Relaxed structures from a DFT study of these cases:
- solid Mo(C10H9)(allyl)(CO)2 (C10H9 has SMILES Cc1cc2cccc[c-]2c1); molecular crystal, 4 formula units per primitive cell
- gaseous Mo(C10H9)(allyl)(CO)2 (C10H9 has SMILES Cc1cc2cccc[c-]2c1); 4 formula units per primitive cell

They can include metastable forms, forms that only their symmetry keeps from distorting, and reference structures, such as a clean host or a free molecule. Many lattices were held, and may come from another functional.

The crystal (MoC15H14O2), relaxed in rev-vdW-DF2 with the lattice free:
{"group": "P2_1/c", "cell": {"a": 10.543, "b": 9.19, "c": 13.052, "beta": 92.52}, "sites": [["C", "4e", 0.0364, 0.2154, 0.8464], ["C", "4e", 0.1299, 0.1885, 0.0209], ["C", "4e", 0.1372, 0.5848, 0.9432], ["C", "4e", 0.1847, 0.0234, 0.7855], ["C", "4e", 0.2326, 0.019, 0.4037], ["C", "4e", 0.2412, 0.0625, 0.299], ["C", "4e", 0.2884, 0.0017, 0.957], ["C", "4e", 0.297, 0.0161, 0.8492], ["C", "4e", 0.3379, 0.0813, 0.4614], ["C", "4e", 0.358, 0.1412, 0.2893], ["C", "4e", 0.4072, 0.718, 0.6809], ["C", "4e", 0.4159, 0.205, 0.2041], ["C", "4e", 0.4188, 0.1526, 0.391], ["C", "4e", 0.4627, 0.725, 0.0958], ["C", "4e", 0.4682, 0.7266, 0.7801], ["H", "4e", 0.0441, 0.5723, 0.903], ["H", "4e", 0.102, 0.541, 0.3046], ["H", "4e", 0.126, 0.572, 0.0262], ["H", "4e", 0.168, 0.6978, 0.9296], ["H", "4e", 0.1747, 0.032, 0.2365], ["H", "4e", 0.1934, 0.0474, 0.704], ["H", "4e", 0.2121, 0.563, 0.4883], ["H", "4e", 0.3141, 0.6663, 0.6726], ["H", "4e", 0.3585, 0.065, 0.5432], ["H", "4e", 0.3695, 0.1979, 0.1276], ["H", "4e", 0.3758, 0.0077, 0.0051], ["H", "4e", 0.3891, 0.0399, 0.8172], ["H", "4e", 0.4154, 0.7333, 0.0198], ["H", "4e", 0.4207, 0.6784, 0.8447], ["Mo", "4e", 0.2123, 0.2261, 0.8945], ["O", "4e", 0.0719, 0.7094, 0.6797], ["O", "4e", 0.0758, 0.1645, 0.0964]]}

A free molecule (15 C, 14 H, 1 Mo and 2 O atoms), relaxed in rev-vdW-DF2:
32
pbc="F F F"
H -2.713 -0.675 -3.249
H -2.713 1.764 -2.81
H -0.878 -2.129 -2.417
H -0.878 2.837 -1.525
H 3.668 -1.037 0.736
H 4.272 0.09 -0.502
H 3.668 0.716 1.051
H -1.75 0.807 2.901
H -1.886 1.933 1.445
H -1.886 -2.315 0.682
H -1.75 -1.766 2.438
H -2.412 0.007 -0.037
H 1.698 -2.056 -0.933
H 1.698 2.252 -0.159
O 1.173 -2.528 2.665
O 1.174 1.442 3.378
C 0.766 -1.64 2.011
C 0.767 0.837 2.456
C -1.887 -0.24 -2.682
C -1.887 1.159 -2.431
C -0.869 -1.053 -2.224
C -0.869 1.762 -1.719
C 3.506 -0.05 0.279
C -1.714 0.92 1.815
C -1.714 -1.494 1.382
C -2.054 -0.176 0.982
C 1.381 -1.016 -0.891
C 1.381 1.262 -0.481
C 0.204 -0.467 -1.508
C 0.204 0.962 -1.251
C 2.136 0.057 -0.316
Mo 0.162 -0.164 0.912
